Relaxed crystal structures

As2S5 (Fdd2), relaxed in r2SCAN:
{"group": "Fdd2", "cell": {"a": 11.217, "b": 23.024, "c": 6.564}, "sites": [["As", "16b", 0.0832, 0.0605, 0], ["S", "8a", 0, 0, 0.2337], ["S", "16b", 0.0391, 0.1473, 0.1468], ["S", "16b", 0.0723, 0.4397, 0.2596]]}

Ca4As2O (I4/mmm), relaxed in r2SCANh:
{"group": "I4/mmm", "cell": {"a": 4.534, "c": 15.389}, "sites": [["Ca", "4c", 0, 0.5, 0], ["Ca", "4e", 0, 0, 0.1713], ["As", "4e", 0, 0, 0.363], ["O", "2a", 0, 0, 0]]}

As2TeSe2 (Pmn21), relaxed in r2SCAN:
{"group": "Pmn2_1", "cell": {"a": 12.496, "b": 5.669, "c": 4.57}, "sites": [["As", "4b", 0.1437, 0.1204, 0], ["Te", "2a", 0, 0.9061, 0.3333], ["Se", "4b", 0.217, 0.7529, 0.8367]]}

AsSe2 (C2), relaxed in r2SCAN:
{"group": "C2", "cell": {"a": 15.308, "b": 4.318, "c": 12.171, "beta": 120.4}, "sites": [["As", "4c", 0.1378, 0.0644, 0.4524], ["As", "4c", 0.1774, 1, 0.0489], ["Se", "4c", 0.0321, 0.3448, 0.9304], ["Se", "4c", 0.0879, 0.41, 0.5699], ["Se", "4c", 0.1795, 0.8664, 0.8596], ["Se", "4c", 0.2069, 0.4294, 0.3586]]}

As2S5 (P-1), relaxed in r2SCAN:
{"group": "P-1", "cell": {"a": 7.985, "b": 6.783, "c": 9.073, "alpha": 92.7, "beta": 108.54, "gamma": 68.33}, "sites": [["As", "2i", 0.2713, 0.9145, 0.1535], ["As", "2i", 0.9567, 0.6635, 0.1549], ["S", "2i", 0.1798, 0.7705, 0.3182], ["S", "2i", 0.5796, 0.6898, 0.2762], ["S", "2i", 0.7447, 0.8613, 0.277], ["S", "2i", 0.3092, 0.1863, 0.3065], ["S", "2i", 1.0402, 0.3567, 0.3066]]}
